Relaxed point defects in Ir3Si5 (P21/c)

Each is one defect in a periodic cell, named by the atoms that it adds and removes. Nearby atoms may have rearranged, and its site needn't be the most stable one. Unless it was free, the lattice is the bulk crystal's, which may come from another functional.

One interstitial H atom (HIr48Si80, atomic moments summing to 0.7 μB), loosely relaxed in HSE06:
129
Lattice="-5.1598 0 10.3474 -12.8536 0 0.0011 0 -14.2235 0" pbc="T T T"
Ir -7.961 -9.444 0.076
Ir -1.541 -9.439 0.077
Si -4.234 -0.89 0.093
Si -10.572 -0.961 0.182
Si -7.257 -4.851 0.697
Si -0.823 -4.843 0.707
Si -8.477 -7.25 0.795
Si -2.049 -7.245 0.794
Si -6.585 -12.068 0.946
Si -13.005 -12.096 0.955
Ir -4.249 -12.82 1.15
Ir -10.61 -8.45 1.078
Ir -4.181 -8.436 1.079
Si -7.985 -1.593 1.13
Si -1.488 -1.606 1.119
Ir -10.663 -12.836 1.168
Ir -12.1 -2.418 1.36
Ir -5.627 -2.366 1.376
Si -9.624 -10.658 1.492
Si -3.207 -10.647 1.488
H -9.716 -1.448 1.56
Si -11.605 -6.321 1.706
Si -5.177 -6.299 1.711
Si -12.879 -8.674 1.788
Si -6.45 -8.656 1.788
Si -10.323 -4.024 2.027
Si -3.885 -3.972 1.987
Si -12.27 -0.195 2.098
Si -5.832 -0.165 2.115
Ir -1.701 -13.6 2.35
Ir -8.075 -13.543 2.382
Ir -8.01 -3.602 2.528
Ir -1.605 -3.601 2.534
Ir -13.869 -10.703 2.65
Ir -7.435 -10.676 2.658
Ir -13.744 -6.491 2.828
Ir -7.319 -6.489 2.832
Si -9.607 -7.29 3.059
Si -3.183 -7.287 3.06
Si -11.576 -11.105 3.185
Si -5.149 -11.09 3.191
Si -2.574 -1.561 3.391
Si -8.996 -1.545 3.359
Si -10.258 -13.42 3.474
Si -3.849 -13.415 3.468
Si -12.261 -3.55 3.685
Si -5.815 -3.543 3.681
Ir -9.841 -9.489 3.8
Ir -3.409 -9.489 3.802
Ir -11.19 -5.717 4.026
Ir -4.767 -5.721 4.032
Si -13.984 -8.72 4.057
Si -7.559 -8.711 4.06
Ir -11.27 -1.339 4.084
Ir -4.845 -1.335 4.097
Si -8.846 -4.976 4.241
Si -2.435 -4.982 4.238
Si -13.393 -0.139 4.38
Si -6.964 -0.132 4.397
Si -14.621 -11.972 4.476
Si -8.184 -11.966 4.477
Si -11.229 -8.014 5.081
Si -4.801 -8.016 5.084
Ir -13.913 -2.333 5.104
Ir -7.484 -2.337 5.104
Ir -10.541 -11.888 5.247
Ir -4.118 -11.888 5.248
Si -13.225 -6.209 5.274
Si -6.795 -6.208 5.279
Si -3.412 -2.252 5.877
Si -9.838 -2.244 5.872
Si -11.054 -14.083 5.955
Si -4.628 -14.083 5.968
Si -15.597 -9.248 6.123
Si -9.172 -9.248 6.119
Ir -13.187 -12.887 6.245
Ir -6.758 -12.887 6.263
Ir -13.261 -8.503 6.328
Ir -6.836 -8.502 6.331
Si -10.464 -5.505 6.297
Si -4.04 -5.502 6.302
Ir -14.611 -4.733 6.553
Ir -8.185 -4.729 6.559
Si -12.215 -10.68 6.666
Si -5.786 -10.679 6.672
Si -14.192 -0.795 6.869
Si -7.754 -0.803 6.876
Si -15.457 -12.663 6.962
Si -9.031 -12.662 6.959
Si -12.879 -3.105 7.175
Si -6.453 -3.121 7.174
Si -14.844 -6.934 7.296
Si -8.415 -6.931 7.299
Ir -10.705 -7.729 7.526
Ir -4.281 -7.733 7.528
Ir -10.58 -3.52 7.695
Ir -4.157 -3.521 7.705
Ir -16.447 -10.634 7.829
Ir -10.023 -10.63 7.826
Ir -16.333 -0.625 8.002
Ir -9.897 -0.618 7.991
Si -12.185 -14.043 8.219
Si -5.759 -14.042 8.243
Si -14.157 -10.237 8.368
Si -7.729 -10.237 8.368
Si -12.848 -7.918 8.645
Si -6.425 -7.913 8.648
Si -5.144 -5.553 8.571
Si -11.577 -5.549 8.562
Si -14.819 -3.568 8.86
Si -8.394 -3.562 8.87
Ir -12.415 -11.848 8.971
Ir -5.979 -11.84 8.984
Si -16.553 -12.629 9.236
Si -10.137 -12.616 9.227
Ir -13.741 -1.415 9.157
Ir -7.357 -1.384 9.196
Ir -13.843 -5.78 9.276
Ir -7.415 -5.768 9.279
Si -11.426 -2.136 9.405
Si -5.007 -2.113 9.399
Si -15.972 -6.979 9.561
Si -9.549 -6.963 9.565
Si -17.203 -9.374 9.656
Si -10.769 -9.361 9.654
Si -13.79 -13.331 10.261
Si -7.38 -13.311 10.252
Ir -16.48 -4.786 10.281
Ir -10.072 -4.769 10.276

One interstitial H atom (HIr48Si80, charge -1), relaxed in HSE06:
129
Lattice="-5.1598 0 10.3474 -12.8536 0 0.0011 0 -14.2235 0" pbc="T T T"
Ir -7.961 -9.442 0.073
Ir -1.543 -9.436 0.074
Si -4.234 -0.89 0.092
Si -10.552 -0.989 0.216
Si -7.262 -4.84 0.698
Si -0.821 -4.837 0.703
Si -8.479 -7.249 0.793
Si -2.05 -7.242 0.795
Si -6.584 -12.071 0.949
Si -13.004 -12.102 0.957
Ir -10.609 -8.454 1.077
Ir -4.181 -8.435 1.076
Si -7.994 -1.588 1.129
Si -1.495 -1.618 1.12
Ir -10.665 -12.832 1.17
Ir -4.249 -12.82 1.151
Ir -12.11 -2.429 1.355
Ir -5.616 -2.358 1.374
Si -9.619 -10.658 1.493
Si -3.205 -10.647 1.488
H -9.691 -1.376 1.542
Si -11.609 -6.32 1.708
Si -5.18 -6.296 1.71
Si -12.881 -8.673 1.786
Si -6.452 -8.653 1.785
Si -10.322 -4.006 2.024
Si -3.888 -3.967 1.988
Si -12.266 -0.203 2.091
Si -5.835 -0.169 2.119
Ir -1.699 -13.602 2.35
Ir -8.073 -13.537 2.386
Ir -8.005 -3.592 2.535
Ir -1.609 -3.609 2.542
Ir -13.867 -10.704 2.649
Ir -7.43 -10.673 2.657
Ir -13.749 -6.499 2.834
Ir -7.323 -6.488 2.83
Si -9.611 -7.29 3.057
Si -3.187 -7.285 3.059
Si -11.572 -11.107 3.184
Si -5.146 -11.092 3.19
Si -2.568 -1.563 3.397
Si -8.996 -1.536 3.363
Si -10.258 -13.425 3.472
Si -3.848 -13.419 3.469
Si -12.252 -3.553 3.682
Si -5.82 -3.537 3.678
Ir -9.842 -9.486 3.798
Ir -3.412 -9.484 3.799
Ir -11.195 -5.73 4.027
Ir -4.772 -5.725 4.032
Si -13.984 -8.722 4.056
Si -7.56 -8.709 4.058
Ir -11.271 -1.338 4.087
Ir -4.834 -1.33 4.109
Si -8.855 -4.972 4.237
Si -2.439 -4.983 4.244
Si -13.392 -0.144 4.376
Si -6.959 -0.131 4.394
Si -14.62 -11.974 4.473
Si -8.177 -11.966 4.476
Si -11.231 -8.017 5.082
Si -4.803 -8.015 5.084
Ir -13.906 -2.338 5.104
Ir -7.483 -2.326 5.105
Ir -10.538 -11.89 5.245
Ir -4.117 -11.887 5.246
Si -13.228 -6.209 5.276
Si -6.8 -6.206 5.276
Si -3.403 -2.255 5.88
Si -9.832 -2.249 5.865
Si -11.056 -14.083 5.953
Si -4.623 -14.082 5.973
Si -15.6 -9.25 6.121
Si -9.174 -9.249 6.117
Ir -13.187 -12.886 6.237
Ir -6.753 -12.885 6.26
Ir -13.263 -8.507 6.33
Ir -6.838 -8.5 6.332
Si -10.47 -5.5 6.297
Si -4.043 -5.501 6.305
Ir -14.614 -4.739 6.559
Ir -8.186 -4.734 6.556
Si -12.212 -10.683 6.666
Si -5.784 -10.677 6.671
Si -14.191 -0.795 6.869
Si -7.754 -0.799 6.877
Si -15.456 -12.667 6.958
Si -9.029 -12.663 6.955
Si -12.885 -3.107 7.178
Si -6.448 -3.122 7.161
Si -14.845 -6.937 7.297
Si -8.418 -6.93 7.3
Ir -10.706 -7.731 7.525
Ir -4.282 -7.737 7.526
Ir -10.584 -3.517 7.695
Ir -4.159 -3.52 7.708
Ir -16.443 -10.636 7.828
Ir -10.021 -10.631 7.826
Ir -16.329 -0.621 8.004
Ir -9.899 -0.615 7.99
Si -12.187 -14.046 8.215
Si -5.756 -14.042 8.243
Si -14.155 -10.239 8.368
Si -7.728 -10.241 8.368
Si -12.849 -7.915 8.645
Si -6.425 -7.91 8.648
Si -5.147 -5.552 8.575
Si -11.579 -5.546 8.563
Si -14.823 -3.57 8.884
Si -8.397 -3.561 8.859
Ir -12.417 -11.853 8.973
Ir -5.978 -11.842 8.986
Si -16.55 -12.635 9.237
Si -10.138 -12.62 9.226
Ir -13.738 -1.416 9.153
Ir -7.358 -1.379 9.195
Ir -13.845 -5.782 9.276
Ir -7.418 -5.77 9.28
Si -11.432 -2.136 9.411
Si -5.005 -2.105 9.398
Si -15.975 -6.985 9.561
Si -9.553 -6.962 9.561
Si -17.204 -9.378 9.656
Si -10.77 -9.362 9.652
Si -13.789 -13.341 10.265
Si -7.379 -13.314 10.255
Ir -16.484 -4.803 10.282
Ir -10.073 -4.771 10.278

One Ir vacancy (Ir47Si80), relaxed in r2SCAN:
127
Lattice="-5.1598 0 10.3474 -18.0135 0 10.3486 -10.3196 -14.2235 20.6949" pbc="T T T"
Si -2.569 -1.516 3.403
Si -6.985 -0.152 4.384
Si -3.416 -2.234 5.889
Si -7.778 -0.804 6.879
Si -6.461 -3.112 7.183
Ir -4.166 -3.515 7.714
Ir -9.93 -0.596 7.982
Si -8.377 -3.61 8.871
Ir -7.351 -1.409 9.193
Si -11.449 -2.104 9.391
Si -5.003 -2.133 9.42
Si -15.826 -0.851 10.43
Si -9.391 -0.894 10.425
Si -5.998 -4.876 11.102
Si -13.059 -1.61 11.467
Si -6.611 -1.574 11.472
Ir -10.776 -2.373 11.709
Si -9.028 -3.965 12.349
Si -10.986 -0.182 12.462
Si -17.43 -0.132 12.457
Ir -13.171 -3.593 12.876
Ir -6.754 -3.514 12.881
Si -8.311 -7.319 13.437
Si -14.162 -1.566 13.735
Si -17.409 -3.511 14.031
Si -10.974 -3.541 14.036
Ir -9.912 -5.722 14.39
Ir -16.432 -1.306 14.451
Ir -10.011 -1.331 14.452
Si -13.994 -4.981 14.59
Si -7.59 -4.923 14.601
Si -18.574 -0.109 14.713
Si -9.874 -8.025 15.461
Ir -19.072 -2.307 15.47
Ir -12.661 -2.341 15.46
Si -11.938 -6.22 15.629
Si -15.017 -2.223 16.234
Ir -11.946 -8.5 16.689
Si -15.613 -5.495 16.655
Si -9.186 -5.5 16.669
Ir -13.328 -4.75 16.91
Ir -19.765 -4.722 16.927
Si -19.363 -0.761 17.214
Si -18.045 -3.1 17.53
Si -13.53 -6.937 17.665
Ir -15.828 -7.721 17.887
Ir -9.403 -7.729 17.905
Ir -15.746 -3.516 18.06
Ir -21.503 -0.605 18.336
Si -12.866 -10.235 18.721
Si -16.707 -5.557 18.933
Si -10.285 -5.563 18.94
Si -17.987 -7.897 18.977
Si -11.543 -7.963 19.052
Si -19.98 -3.571 19.229
Ir -11.184 -11.877 19.295
Ir -18.943 -1.362 19.538
Ir -18.989 -5.776 19.643
Ir -12.546 -5.822 19.656
Si -14.666 -6.982 19.94
Si -15.883 -9.336 19.989
Si -21.122 -6.96 19.963
Ir -15.201 -4.797 20.649
Ir -18.229 -9.426 20.75
Ir -21.657 -4.778 20.664
Ir -11.757 -9.574 20.865
Si -17.557 -4.874 21.415
Si -18.791 -7.258 21.493
Si -12.234 -7.322 21.542
Ir -14.559 -12.82 21.847
Ir -20.917 -8.474 21.81
Ir -14.43 -8.467 21.801
Ir -22.334 -2.333 22.08
Si -13.494 -10.662 22.21
Si -22.015 -6.392 22.422
Si -15.45 -6.317 22.428
Si -16.731 -8.653 22.474
Si -20.648 -4.034 22.729
Ir -11.998 -13.533 23.053
Ir -17.71 -10.684 23.334
Ir -17.617 -6.497 23.518
Ir -24.146 -6.346 23.575
Si -19.929 -7.27 23.754
Si -15.436 -11.092 23.874
Si -14.17 -13.426 24.161
Ir -13.574 -9.59 24.534
Ir -20.078 -9.462 24.527
Si -24.175 -8.596 24.608
Ir -21.495 -5.688 24.719
Si -17.823 -8.695 24.753
Si -18.514 -11.955 25.146
Si -21.509 -7.986 25.778
Ir -20.897 -11.863 25.89
Ir -14.52 -11.901 25.934
Si -23.551 -6.19 25.96
Si -14.981 -14.087 26.656
Si -25.84 -9.241 26.839
Si -19.444 -9.21 26.835
Ir -17.118 -12.897 26.929
Ir -23.555 -12.835 26.874
Ir -23.548 -8.482 27.008
Si -22.519 -10.663 27.349
Si -16.114 -10.696 27.369
Si -19.385 -12.657 27.613
Si -25.136 -6.92 28.004
Ir -26.756 -10.632 28.517
Ir -20.323 -10.62 28.505
Si -16.105 -14.058 28.916
Si -22.548 -14.008 28.887
Si -24.454 -10.232 29.035
Ir -22.734 -11.838 29.664
Si -26.925 -12.605 29.93
Si -20.454 -12.605 29.909
Si -27.46 -9.322 30.348
Si -24.13 -13.304 30.952
Si -17.684 -13.339 30.956
Si -22.054 -12.096 31.98
Si -28.622 -11.902 32.062
Ir -26.172 -12.774 32.195
Si -25.01 -10.646 32.498
Si -28.209 -9.388 33.043
Ir -23.59 -13.597 33.393
Si -26.902 -11.109 34.084
Si -25.738 -13.434 34.498
Si -30.229 -11.842 35.373
Si -26.57 -14.042 36.982
Si -30.977 -12.659 37.954

One interstitial Na atom (Ir48NaSi80, charge +1), relaxed in r2SCAN:
129
Lattice="-5.1598 0 10.3474 -12.8536 0 0.0011 0 -14.2235 0" pbc="T T T"
Si -10.627 -0.951 0.042
Ir -7.963 -9.474 0.057
Ir -1.528 -9.444 0.06
Si -4.199 -0.891 0.063
Si -7.253 -4.888 0.664
Si -0.798 -4.863 0.666
Si -8.462 -7.281 0.752
Si -2.042 -7.248 0.76
Si -6.585 -12.097 0.935
Si -12.973 -11.987 0.945
Ir -10.635 -12.911 1.076
Ir -4.241 -12.823 1.134
Ir -10.595 -8.473 1.053
Ir -4.18 -8.431 1.055
Si -7.852 -1.621 1.088
Si -1.445 -1.62 1.093
Ir -12.028 -2.432 1.323
Ir -5.574 -2.374 1.352
Si -9.716 -10.704 1.538
Si -3.219 -10.642 1.468
Si -11.583 -6.327 1.677
Si -5.18 -6.293 1.674
Si -6.451 -8.67 1.765
Si -12.857 -8.648 1.752
Si -10.279 -4.017 1.964
Si -3.86 -3.997 1.96
Si -12.214 -0.248 2.027
Si -5.795 -0.188 2.093
Ir -8.06 -13.626 2.307
Ir -1.698 -13.625 2.34
Ir -7.987 -3.598 2.486
Ir -1.577 -3.603 2.49
Ir -7.443 -10.696 2.64
Ir -13.945 -10.578 2.677
Ir -13.745 -6.476 2.788
Ir -7.306 -6.497 2.796
Si -9.586 -7.28 2.996
Si -3.229 -7.257 3.006
Si -5.159 -11.105 3.16
Si -10.115 -13.42 3.434
Si -3.853 -13.427 3.444
Si -8.967 -1.577 3.365
Si -2.565 -1.585 3.356
Na -12.295 -12.365 3.465
Si -12.218 -3.532 3.637
Si -5.795 -3.534 3.653
Ir -9.829 -9.451 3.794
Ir -3.468 -9.459 3.794
Si -7.532 -8.712 4.036
Si -14.126 -8.56 3.989
Ir -11.153 -5.695 3.983
Ir -4.757 -5.706 4.003
Ir -11.24 -1.332 4.069
Ir -4.822 -1.34 4.08
Si -8.815 -4.967 4.208
Si -2.42 -4.963 4.214
Si -12.08 -10.05 4.33
Si -13.435 -0.256 4.367
Si -6.947 -0.157 4.364
Si -14.741 -11.981 4.458
Si -8.146 -11.982 4.465
Si -4.808 -7.993 5.076
Si -11.075 -7.842 5.121
Ir -13.917 -2.403 5.083
Ir -7.467 -2.346 5.082
Ir -4.16 -11.891 5.225
Si -13.195 -6.211 5.215
Si -6.787 -6.218 5.242
Ir -10.456 -11.867 5.269
Si -11.029 -14.072 5.918
Si -4.635 -14.1 5.941
Si -3.412 -2.262 5.852
Si -9.821 -2.232 5.852
Si -15.587 -9.268 6.106
Si -9.13 -9.282 6.12
Ir -13.205 -12.938 6.203
Ir -6.75 -12.907 6.235
Ir -13.192 -8.553 6.219
Ir -6.825 -8.516 6.32
Si -10.436 -5.465 6.273
Si -4.015 -5.529 6.275
Ir -14.578 -4.796 6.531
Ir -8.158 -4.748 6.531
Si -5.798 -10.697 6.659
Si -12.203 -10.752 6.765
Si -14.175 -0.85 6.845
Si -15.482 -12.704 6.92
Si -7.739 -0.817 6.858
Si -9.012 -12.676 6.964
Si -6.435 -3.132 7.147
Si -12.874 -3.143 7.159
Si -14.803 -6.992 7.255
Si -8.388 -6.938 7.286
Ir -4.254 -7.758 7.506
Ir -10.687 -7.733 7.511
Ir -4.14 -3.553 7.668
Ir -10.572 -3.521 7.669
Ir -16.435 -10.661 7.801
Ir -9.999 -10.631 7.843
Ir -16.317 -0.648 7.948
Ir -9.889 -0.622 7.966
Si -12.179 -14.074 8.188
Si -5.757 -14.054 8.217
Si -7.714 -10.24 8.367
Si -14.209 -10.33 8.462
Si -11.554 -5.57 8.533
Si -5.117 -5.581 8.545
Si -12.841 -7.976 8.593
Si -6.402 -7.921 8.628
Si -14.796 -3.622 8.83
Si -8.375 -3.581 8.834
Ir -12.414 -11.887 8.958
Ir -5.976 -11.851 8.97
Si -16.563 -12.66 9.203
Si -10.124 -12.629 9.218
Ir -13.818 -5.828 9.234
Ir -13.744 -1.442 9.152
Ir -7.328 -1.404 9.171
Ir -7.395 -5.783 9.252
Si -11.405 -2.145 9.385
Si -4.995 -2.15 9.358
Si -15.95 -7.006 9.534
Si -9.533 -6.962 9.539
Si -17.183 -9.374 9.628
Si -10.767 -9.348 9.648
Si -13.777 -13.382 10.223
Ir -16.456 -4.816 10.248
Ir -10.059 -4.775 10.248
Si -7.338 -13.324 10.264

One interstitial Na atom (Ir48NaSi80, charge -1), loosely relaxed in r2SCAN:
129
Lattice="-5.1598 0 10.3474 -12.8536 0 0.0011 0 -14.2235 0" pbc="T T T"
Ir -7.961 -9.482 0.086
Ir -1.528 -9.46 0.058
Si -10.651 -0.851 0.072
Si -4.204 -0.894 0.075
Na -9.302 -3.296 0.381
Si -0.869 -4.891 0.686
Si -2.063 -7.279 0.763
Si -7.198 -4.971 0.822
Si -13 -12.083 0.939
Si -6.566 -12.069 0.944
Si -8.489 -7.315 0.862
Ir -4.231 -12.826 1.149
Ir -10.629 -8.479 1.093
Ir -4.191 -8.457 1.067
Si -1.409 -1.59 1.113
Ir -10.658 -12.814 1.151
Si -7.773 -1.443 1.165
Ir -11.992 -2.368 1.402
Ir -5.588 -2.36 1.374
Si -9.615 -10.65 1.514
Si -3.192 -10.648 1.494
Si -11.627 -6.361 1.71
Si -5.181 -6.333 1.706
Si -12.892 -8.682 1.777
Si -6.461 -8.682 1.792
Si -3.864 -3.962 1.97
Si -12.225 -0.163 2.118
Si -5.772 -0.158 2.149
Ir -1.672 -13.579 2.333
Si -10.445 -4.098 2.328
Ir -8.079 -13.573 2.371
Ir -1.571 -3.572 2.483
Ir -7.988 -3.605 2.615
Ir -13.848 -10.7 2.653
Ir -7.416 -10.708 2.675
Ir -13.767 -6.523 2.78
Ir -7.33 -6.526 2.87
Si -3.212 -7.328 3.038
Si -9.625 -7.312 3.076
Si -11.551 -11.1 3.176
Si -5.124 -11.106 3.188
Si -8.955 -1.548 3.404
Si -2.526 -1.514 3.376
Si -10.243 -13.402 3.468
Si -3.806 -13.416 3.47
Si -12.297 -3.517 3.744
Si -5.8 -3.541 3.699
Ir -9.835 -9.488 3.835
Ir -3.393 -9.498 3.827
Ir -4.831 -5.771 4.005
Si -2.534 -5.061 4.017
Si -13.976 -8.726 4.068
Si -7.553 -8.743 4.075
Ir -11.209 -5.728 4.055
Ir -11.222 -1.304 4.097
Ir -4.802 -1.34 4.099
Si -8.834 -5.026 4.275
Si -13.358 -0.067 4.36
Si -6.937 -0.147 4.402
Si -8.173 -11.983 4.493
Si -14.615 -11.947 4.484
Ir -13.836 -2.242 5.05
Si -11.227 -8.008 5.113
Si -4.792 -8.03 5.101
Ir -7.46 -2.326 5.136
Ir -10.526 -11.881 5.247
Ir -4.108 -11.902 5.242
Si -13.302 -6.213 5.195
Si -6.804 -6.242 5.306
Si -3.34 -2.308 5.823
Si -9.811 -2.229 5.888
Si -11.04 -14.066 5.96
Si -4.599 -14.098 5.967
Si -9.166 -9.242 6.134
Ir -13.17 -12.852 6.234
Si -15.572 -9.176 6.159
Ir -14.75 -4.638 6.189
Ir -6.742 -12.902 6.255
Ir -6.825 -8.53 6.347
Si -10.477 -5.528 6.333
Si -4.086 -5.527 6.263
Ir -13.256 -8.469 6.351
Ir -8.189 -4.751 6.567
Si -12.202 -10.661 6.674
Si -5.764 -10.702 6.671
Si -14.149 -0.777 6.87
Si -7.73 -0.804 6.897
Si -15.444 -12.663 6.952
Si -9.018 -12.666 6.957
Si -12.863 -3.135 7.031
Si -6.451 -3.121 7.18
Si -8.412 -6.954 7.311
Si -14.765 -6.73 7.319
Ir -10.699 -7.735 7.543
Ir -4.24 -7.698 7.538
Ir -10.6 -3.525 7.693
Ir -4.161 -3.52 7.669
Ir -16.424 -10.624 7.822
Ir -10.001 -10.634 7.827
Ir -16.304 -0.614 7.995
Ir -9.882 -0.614 7.993
Si -5.738 -14.062 8.229
Si -12.17 -14.028 8.199
Si -14.13 -10.203 8.347
Si -7.701 -10.234 8.338
Si -14.697 -3.789 8.427
Si -6.394 -7.915 8.644
Si -5.14 -5.553 8.561
Si -11.607 -5.533 8.602
Si -12.856 -7.898 8.688
Si -8.386 -3.582 8.861
Ir -5.974 -11.862 8.97
Ir -12.398 -11.842 8.972
Si -16.544 -12.607 9.217
Si -10.123 -12.615 9.224
Ir -7.316 -1.409 9.203
Ir -13.729 -1.302 9.185
Ir -7.429 -5.797 9.265
Ir -13.809 -5.842 9.425
Si -4.953 -2.178 9.42
Si -11.435 -2.121 9.39
Si -10.783 -9.362 9.642
Si -17.178 -9.344 9.641
Si -15.935 -6.958 9.594
Si -9.56 -6.972 9.559
Si -13.783 -13.297 10.255
Si -7.352 -13.336 10.251
Ir -16.612 -4.835 10.326
Ir -10.043 -4.781 10.297

One interstitial Na atom (Ir48NaSi80, atomic moments summing to 0.7 μB), relaxed in r2SCAN:
129
Lattice="-5.1598 0 10.3474 -12.8536 0 0.0011 0 -14.2235 0" pbc="T T T"
Ir -7.969 -9.47 0.05
Ir -1.525 -9.446 0.062
Si -10.632 -0.949 0.05
Si -4.204 -0.892 0.058
Si -8.465 -7.278 0.749
Si -7.254 -4.887 0.664
Si -0.804 -4.865 0.667
Si -2.042 -7.252 0.758
Si -6.576 -12.102 0.935
Si -12.971 -11.993 0.956
Ir -10.595 -8.466 1.05
Ir -10.629 -12.909 1.079
Ir -4.235 -12.827 1.132
Ir -4.183 -8.435 1.051
Si -7.853 -1.621 1.09
Si -1.444 -1.616 1.096
Ir -12.031 -2.429 1.326
Ir -5.576 -2.378 1.348
Si -9.719 -10.698 1.546
Si -3.216 -10.646 1.469
Si -11.588 -6.327 1.673
Si -5.181 -6.297 1.671
Si -12.851 -8.656 1.766
Si -6.456 -8.669 1.758
Si -10.287 -4.015 1.969
Si -3.863 -3.997 1.959
Si -12.207 -0.241 2.039
Si -5.785 -0.191 2.092
Ir -8.046 -13.631 2.3
Ir -1.688 -13.628 2.336
Ir -7.989 -3.598 2.487
Ir -1.582 -3.599 2.488
Ir -7.434 -10.7 2.633
Ir -13.95 -10.586 2.679
Ir -13.752 -6.468 2.781
Ir -7.308 -6.488 2.791
Si -9.586 -7.267 2.992
Si -3.23 -7.259 3.003
Si -5.152 -11.103 3.16
Si -10.09 -13.421 3.436
Si -3.845 -13.427 3.443
Si -8.961 -1.577 3.368
Si -2.558 -1.577 3.361
Na -12.259 -12.336 3.49
Si -12.222 -3.522 3.64
Si -5.795 -3.533 3.652
Ir -3.463 -9.457 3.793
Ir -9.834 -9.431 3.779
Si -7.54 -8.711 4.027
Si -14.114 -8.556 3.986
Ir -11.161 -5.688 3.98
Ir -4.76 -5.706 4
Ir -11.226 -1.328 4.065
Ir -4.818 -1.341 4.08
Si -8.821 -4.966 4.206
Si -2.424 -4.96 4.212
Si -12.092 -10.016 4.348
Si -13.42 -0.25 4.373
Si -6.939 -0.16 4.366
Si -14.728 -12 4.463
Si -8.098 -11.983 4.464
Si -4.81 -7.995 5.073
Si -11.084 -7.837 5.108
Ir -13.923 -2.405 5.084
Ir -7.466 -2.346 5.085
Ir -4.154 -11.893 5.224
Si -13.203 -6.209 5.214
Si -6.792 -6.222 5.238
Ir -10.348 -11.866 5.257
Si -4.627 -14.104 5.947
Si -11.041 -14.034 5.902
Si -3.414 -2.262 5.857
Si -9.827 -2.215 5.857
Si -15.592 -9.268 6.107
Si -9.138 -9.296 6.102
Ir -13.242 -12.982 6.219
Ir -6.733 -12.913 6.245
Ir -13.212 -8.531 6.234
Ir -6.829 -8.521 6.314
Si -10.442 -5.465 6.271
Si -4.022 -5.531 6.273
Ir -14.586 -4.793 6.53
Ir -8.163 -4.751 6.529
Si -12.206 -10.779 6.725
Si -5.794 -10.698 6.661
Si -15.494 -12.711 6.944
Si -14.194 -0.864 6.858
Si -7.739 -0.818 6.862
Si -8.997 -12.687 6.978
Si -12.881 -3.139 7.159
Si -6.44 -3.134 7.151
Si -14.81 -6.985 7.259
Si -8.393 -6.943 7.279
Ir -4.259 -7.756 7.503
Ir -10.692 -7.731 7.503
Ir -4.149 -3.559 7.668
Ir -10.577 -3.521 7.668
Ir -16.439 -10.658 7.806
Ir -9.999 -10.629 7.839
Ir -16.338 -0.663 7.967
Ir -9.896 -0.624 7.964
Si -12.194 -14.073 8.183
Si -5.759 -14.058 8.226
Si -14.178 -10.323 8.411
Si -7.716 -10.241 8.368
Si -11.557 -5.571 8.532
Si -5.123 -5.587 8.544
Si -12.845 -7.971 8.594
Si -6.406 -7.926 8.626
Si -14.805 -3.621 8.829
Si -8.38 -3.585 8.833
Ir -12.4 -11.889 8.976
Ir -5.976 -11.852 8.975
Si -16.563 -12.658 9.21
Si -10.124 -12.629 9.215
Ir -13.822 -5.822 9.235
Ir -7.401 -5.788 9.25
Ir -13.754 -1.452 9.161
Ir -7.334 -1.411 9.174
Si -4.999 -2.156 9.363
Si -11.413 -2.14 9.381
Si -15.953 -7.003 9.533
Si -9.537 -6.969 9.535
Si -17.178 -9.373 9.63
Si -10.776 -9.358 9.643
Si -13.77 -13.383 10.223
Ir -16.463 -4.814 10.248
Ir -10.06 -4.779 10.246
Si -7.335 -13.328 10.267
